Relaxed surfaces of Fe3BO6 (Pnma)

Miller indices refer to the conventional cell with roughly a = 10.0 Å, b = 8.5 Å, c = 4.5 Å. A slab's termination, or an adsorbate's site, needn't be the most stable one. Unless it was free, the lattice is the bulk crystal's, which may come from another functional.

A (011) slab (12 B, 36 Fe and 72 O atoms), relaxed in r2SCAN+U:
120
Lattice="9.6494 0 0 0 10.0601 0 0 0 25.8336" pbc="T T F"
O 9.292 5.608 7.201
O 4.467 9.482 7.201
O 5.241 2.097 7.515
O 0.417 2.934 7.515
O 5.453 7.352 7.63
O 0.629 7.738 7.631
Fe 6.01 0.424 7.763
Fe 1.185 4.606 7.763
B 9.292 6.857 7.834
B 4.467 8.233 7.834
O 1.936 0.443 8.098
O 6.761 4.587 8.098
O 2.64 5.468 8.113
O 7.465 9.622 8.113
Fe 3.629 1.109 8.208
Fe 8.454 3.921 8.208
Fe 0.431 1.425 8.788
Fe 5.256 3.605 8.789
Fe 6.347 6.34 8.925
O 8.34 7.06 8.857
O 3.515 8.03 8.857
Fe 1.522 8.751 8.925
O 8.213 2.202 9.117
O 3.388 2.828 9.117
O 4.789 0.393 9.616
O 9.614 4.638 9.616
O 4.838 5.315 9.594
O 0.013 9.775 9.594
Fe 3.097 5.924 9.81
Fe 7.922 9.166 9.81
O 1.391 2.152 10.367
B 7.56 2.166 10.362
B 2.735 2.864 10.362
O 6.216 2.878 10.367
O 1.344 7.217 10.392
O 6.169 7.873 10.392
Fe 9.217 6.318 10.61
Fe 4.392 8.772 10.61
O 7.285 0.805 10.87
O 2.46 4.226 10.87
O 7.222 5.814 10.998
O 2.397 9.276 10.998
Fe 5.286 1.32 11.338
Fe 0.461 3.71 11.338
O 3.48 2.146 11.477
O 8.304 2.884 11.478
O 3.44 7.199 11.497
B 6.904 7.188 11.497
B 2.08 7.903 11.497
O 8.264 7.891 11.496
Fe 1.84 0.845 12.013
Fe 6.665 4.185 12.013
O 0.142 5.375 12.185
O 4.966 9.715 12.185
O 0.069 0.371 12.328
O 4.893 4.659 12.328
Fe 8.079 1.299 12.784
Fe 3.254 3.731 12.784
O 6.246 7.204 12.787
O 1.421 7.886 12.787
O 6.154 2.174 13.047
O 1.329 2.856 13.047
Fe 4.321 6.329 13.05
Fe 9.146 8.761 13.05
O 2.681 5.401 13.505
O 7.506 9.689 13.505
O 2.608 0.345 13.649
O 7.433 4.685 13.649
Fe 0.91 5.875 13.821
Fe 5.734 9.215 13.821
B 5.495 2.157 14.336
O 8.96 2.169 14.337
B 0.67 2.873 14.336
O 4.135 2.861 14.337
O 8.92 7.176 14.356
O 4.095 7.914 14.356
Fe 7.114 6.35 14.495
Fe 2.289 8.74 14.495
O 5.178 0.784 14.835
O 0.353 4.246 14.835
O 5.115 5.834 14.963
O 0.29 9.256 14.963
Fe 3.183 1.288 15.224
Fe 8.007 3.742 15.224
O 1.406 2.187 15.441
O 6.23 2.843 15.441
O 1.359 7.182 15.466
B 4.84 7.196 15.471
B 0.015 7.894 15.471
O 6.183 7.908 15.466
Fe 9.302 0.894 16.023
Fe 4.477 4.136 16.024
O 7.562 0.285 16.24
O 2.737 4.745 16.24
O 7.61 5.422 16.218
O 2.786 9.668 16.218
O 4.186 7.232 16.717
O 9.011 7.858 16.717
Fe 6.053 1.31 16.908
Fe 1.228 3.72 16.909
O 4.06 2.03 16.976
O 8.884 3.001 16.976
Fe 2.319 6.455 17.045
Fe 7.144 8.635 17.045
Fe 8.771 6.139 17.626
Fe 3.946 8.951 17.626
O 0.11 0.438 17.721
O 4.934 4.592 17.721
O 0.814 5.473 17.736
O 5.639 9.618 17.736
B 3.108 1.827 18
B 7.932 3.203 18
Fe 6.39 5.454 18.071
Fe 1.565 9.636 18.071
O 6.946 2.322 18.203
O 2.122 2.708 18.203
O 7.158 7.127 18.319
O 2.334 7.963 18.319
O 3.107 0.578 18.633
O 7.932 4.452 18.633

A (211) slab (16 B, 48 Fe and 96 O atoms), relaxed in r2SCAN+U:
160
Lattice="9.6494 0 0 4.1493 12.8088 0 0 0 26.8709" pbc="T T F"
O 2.645 8.083 7.195
O 7.848 8.115 7.523
O 11.379 5.792 7.67
Fe 12.669 9.861 7.661
O 3.878 11.8 7.727
O 9.103 3.912 7.901
O 10.868 10.311 7.907
Fe 9.358 9.056 8.028
Fe 5.811 12.224 8.001
O 5.733 6.842 8.075
B 11.728 7.157 8.07
O 3.296 0.574 8.185
O 4.237 4.207 8.327
Fe 3.479 2.479 8.362
Fe 9.532 5.598 8.378
B 7.042 7.41 8.424
O 6.506 10.672 8.376
O 8.304 1.081 8.594
O 10.39 7.614 8.701
Fe 5.915 4.998 8.804
Fe 9.643 2.539 8.931
O 1.836 3.085 8.862
B 13.141 12.616 8.92
O 7.762 6.166 8.992
O 4.043 9.408 9.126
O 9.655 12.74 9.102
Fe 2.587 4.909 9.275
O 0.707 0.335 9.42
B 4.146 0.354 9.446
Fe 6.588 1.52 9.364
O 2.904 6.884 9.385
O 6.731 3.423 9.475
Fe 4.688 7.667 9.626
O 8.92 10.009 9.582
O 6.7 8.212 9.739
Fe 10.52 11.089 9.652
O 4.397 1.799 9.914
O 12.439 11.84 9.949
Fe 7.112 10.146 10.009
O 10.348 5.335 10.223
O 7.627 12.376 10.45
O 5.491 5.816 10.569
Fe 10.867 7.534 10.666
O 9.327 3.166 10.77
Fe 7.468 6.745 10.941
O 11.36 9.466 10.9
Fe 3.713 10.07 10.873
O 3.46 4.516 11.111
Fe 1.572 0.099 11.186
O 7.061 1.412 11.17
B 9.648 4.564 11.214
O 9.093 7.724 11.245
O 5.496 10.852 11.274
Fe 7.329 3.304 11.397
O 4.348 8.343 11.454
O 2.118 1.893 11.594
B 4.782 5.056 11.562
O 8.301 5.086 11.643
O 10.327 11.435 11.717
Fe 3.884 2.472 11.767
O 5.541 3.829 12.024
O 9.58 0.563 12.116
Fe 11.969 12.773 12.078
O 7.583 10.185 12.162
B 11.061 10.2 12.16
O 11.614 6.924 12.256
Fe 8.531 12.003 12.35
Fe 10.14 2.34 12.544
O 10.382 4.395 12.505
O 6.841 7.53 12.576
B 6.237 10.705 12.58
O 12.416 10.758 12.577
O 4.678 1.052 12.674
O 4.52 5.808 12.818
Fe 8.47 8.549 12.839
Fe 2.517 5.184 12.865
O 6.506 12.122 12.994
Fe 5.056 7.764 13.066
O 10.405 9.421 13.183
O 8.232 2.902 13.299
O 5.566 9.907 13.571
O 3.394 3.388 13.688
Fe 8.743 5.045 13.805
O 7.293 0.687 13.877
Fe 5.328 4.26 14.032
Fe 11.282 7.625 14.006
O 9.278 7.001 14.053
O 9.121 11.757 14.197
O 1.383 2.051 14.294
B 7.561 2.104 14.29
O 6.957 5.279 14.295
Fe 3.659 10.469 14.326
O 3.417 8.414 14.365
Fe 5.268 0.806 14.521
O 2.184 5.885 14.615
B 2.737 2.609 14.711
O 6.216 2.623 14.708
Fe 1.83 0.036 14.792
O 8.258 8.98 14.847
O 4.219 12.246 14.755
Fe 9.915 10.337 15.104
O 3.471 1.374 15.154
O 5.498 7.723 15.227
B 9.016 7.752 15.309
O 11.681 10.916 15.277
O 9.451 4.466 15.417
Fe 6.47 9.505 15.474
O 8.303 1.957 15.597
O 4.705 5.085 15.626
B 4.15 8.245 15.657
O 6.738 11.397 15.701
Fe 12.227 12.709 15.684
O 10.338 8.293 15.76
Fe 6.331 6.064 15.93
Fe 10.086 2.739 15.998
O 2.438 3.343 15.971
O 4.472 9.643 16.101
Fe 2.932 5.275 16.205
O 8.308 6.993 16.302
O 6.172 0.433 16.421
O 3.451 7.474 16.648
O 1.36 0.969 16.921
Fe 6.687 2.663 16.862
O 9.402 11.01 16.956
O 7.098 4.597 17.132
Fe 3.279 1.72 17.219
Fe 9.111 5.142 17.245
O 4.879 2.8 17.289
O 7.068 9.386 17.396
B 9.653 12.455 17.425
O 10.895 5.925 17.486
Fe 7.21 11.289 17.507
O 13.092 12.474 17.451
Fe 11.212 7.9 17.596
O 9.755 3.401 17.745
O 4.144 0.069 17.769
O 6.037 6.642 17.879
Fe 4.156 10.27 17.94
B 0.657 0.193 17.951
O 11.963 9.724 18.009
Fe 7.884 7.811 18.066
O 3.409 5.195 18.169
O 5.495 11.727 18.277
B 6.756 5.399 18.447
O 7.293 2.137 18.495
Fe 4.266 7.21 18.493
O 9.561 8.601 18.543
Fe 10.32 10.33 18.509
O 10.502 12.235 18.686
Fe 4.441 3.753 18.843
B 2.071 5.651 18.801
O 8.066 5.967 18.796
Fe 7.988 0.585 18.87
O 2.931 2.498 18.963
O 4.696 8.897 18.97
O 9.921 1.009 19.144
Fe 1.13 2.948 19.21
O 2.42 7.017 19.201
O 5.95 4.694 19.348
O 11.154 4.726 19.676

A (100) slab (8 B, 24 Fe and 48 O atoms), relaxed in r2SCAN+U:
80
Lattice="4.4743 0 0 0 8.5494 0 0 0 33.5607" pbc="T T F"
O 1.061 0.652 7.103
O 1.061 3.623 7.103
O 1.097 6.412 7.572
Fe 1.855 2.137 7.753
Fe 0.036 4.792 8.016
Fe 0.036 8.032 8.016
B 1.81 6.412 8.841
O 3.234 6.412 8.774
O 3.393 0.949 8.872
O 3.393 3.326 8.872
O 0.985 2.137 9.576
B 4.015 2.137 9.551
O 1.187 5.226 9.616
O 1.187 7.598 9.616
Fe 2.165 0.531 10.464
Fe 2.165 3.744 10.464
O 3.437 2.137 10.934
Fe 4.374 6.412 10.863
O 3.29 4.993 11.403
O 3.29 7.831 11.403
O 1.188 0.701 12.104
O 1.188 3.574 12.104
Fe 0.115 2.137 12.623
O 1.007 6.412 12.567
Fe 2.324 4.828 13.051
Fe 2.324 7.996 13.051
O 3.285 0.957 13.91
O 3.285 3.318 13.91
B 0.399 6.412 13.937
O 3.438 6.412 13.951
O 1.201 2.137 14.581
B 2.637 2.137 14.592
O 1.048 5.232 14.621
O 1.048 7.592 14.621
Fe 0.087 0.553 15.484
Fe 0.087 3.722 15.484
Fe 2.352 6.412 15.903
O 3.243 2.137 15.963
O 3.426 4.979 16.431
O 3.426 7.845 16.431
O 1.048 0.704 17.13
O 1.048 3.571 17.13
O 1.231 6.412 17.598
Fe 2.123 2.137 17.657
Fe 4.387 4.828 18.077
Fe 4.387 7.996 18.077
O 3.427 0.957 18.94
O 3.427 3.317 18.94
B 1.837 6.412 18.968
O 3.273 6.412 18.98
O 1.036 2.137 19.61
B 4.075 2.137 19.624
O 1.189 5.232 19.651
O 1.189 7.593 19.651
Fe 2.151 0.554 20.51
Fe 2.151 3.721 20.51
Fe 4.36 6.412 20.938
O 3.468 2.137 20.994
O 3.286 4.976 21.456
O 3.286 7.848 21.456
O 1.184 0.719 22.158
O 1.184 3.556 22.158
O 1.037 6.412 22.627
Fe 0.1 2.137 22.698
Fe 2.309 4.805 23.097
Fe 2.309 8.019 23.097
O 3.288 0.951 23.945
O 3.288 3.323 23.945
B 0.459 6.412 24.01
O 3.49 6.412 23.985
B 2.664 2.137 24.72
O 1.081 5.224 24.689
O 1.081 7.6 24.689
O 1.24 2.137 24.787
Fe 4.438 0.518 25.545
Fe 4.438 3.757 25.545
Fe 2.62 6.412 25.808
O 3.378 2.137 25.988
O 3.414 4.926 26.457
O 3.414 7.898 26.457

A (110) slab (8 B, 24 Fe and 48 O atoms), relaxed in r2SCAN+U:
80
Lattice="4.4743 0 0 0 13.2022 0 0 0 26.7599" pbc="T T F"
O 1.224 1.585 7.165
O 3.426 5.754 7.223
O 1.37 11.538 7.44
B 2.503 1.58 7.502
O 3.24 2.764 7.637
Fe 0.231 10.251 7.655
O 3.205 0.463 7.964
O 0.991 8.592 7.988
Fe 4.453 6.917 8.147
Fe 2.591 4.453 8.184
Fe 0.154 1.721 8.715
Fe 2.205 12.317 8.926
O 1.13 5.629 9.029
O 3.383 10.486 8.977
O 3.232 7.506 9.396
O 1.125 3.345 9.501
O 1.029 0.285 9.737
Fe 2.06 8.986 9.684
B 0.502 4.589 9.949
O 3.535 4.662 9.941
O 0.988 10.666 10.284
O 3.474 1.798 10.404
B 4.031 10.704 10.359
Fe 2.352 6.336 10.64
O 3.411 11.991 10.779
O 1.146 7.832 10.902
Fe 2.377 3.075 11.156
O 3.421 9.66 11.217
Fe 4.405 0.441 11.299
O 1.101 4.891 11.29
Fe 2.137 11.057 12.101
O 1.239 1.812 12.247
O 3.303 6.665 12.296
Fe 0.106 8.385 12.367
O 3.437 3.66 12.597
O 1.186 12.685 12.672
Fe 0.101 5.182 12.997
B 1.839 0.766 13.119
O 3.271 0.759 13.149
O 1.186 9.719 13.082
O 1.203 6.907 13.611
B 2.636 6.9 13.641
O 3.289 11.149 13.678
Fe 4.374 2.484 13.763
O 3.289 8.183 14.088
O 1.037 4.006 14.163
Fe 4.368 12.483 14.393
O 1.171 1.001 14.464
O 3.235 5.854 14.512
Fe 2.337 9.811 14.659
O 3.373 2.775 15.47
Fe 0.069 7.224 15.461
O 1.053 11.208 15.543
Fe 2.098 4.591 15.604
O 3.328 13.036 15.858
O 1.064 8.877 15.981
Fe 2.122 1.329 16.12
O 1 5.868 16.356
B 0.443 10.164 16.401
O 3.486 10.202 16.476
O 0.939 3.004 16.819
B 3.973 3.076 16.811
O 3.445 7.381 17.023
Fe 2.414 11.882 17.076
O 3.349 4.321 17.259
O 1.242 0.16 17.364
O 3.344 2.037 17.731
Fe 2.269 8.552 17.834
O 1.091 10.382 17.783
Fe 4.32 5.945 18.045
Fe 0.021 0.749 18.613
Fe 1.883 3.213 18.575
O 1.27 7.202 18.796
O 3.484 12.277 18.772
O 1.234 4.902 19.122
Fe 4.243 10.618 19.104
B 1.972 6.086 19.258
O 3.104 9.33 19.319
O 1.048 1.912 19.537
O 3.25 6.08 19.594
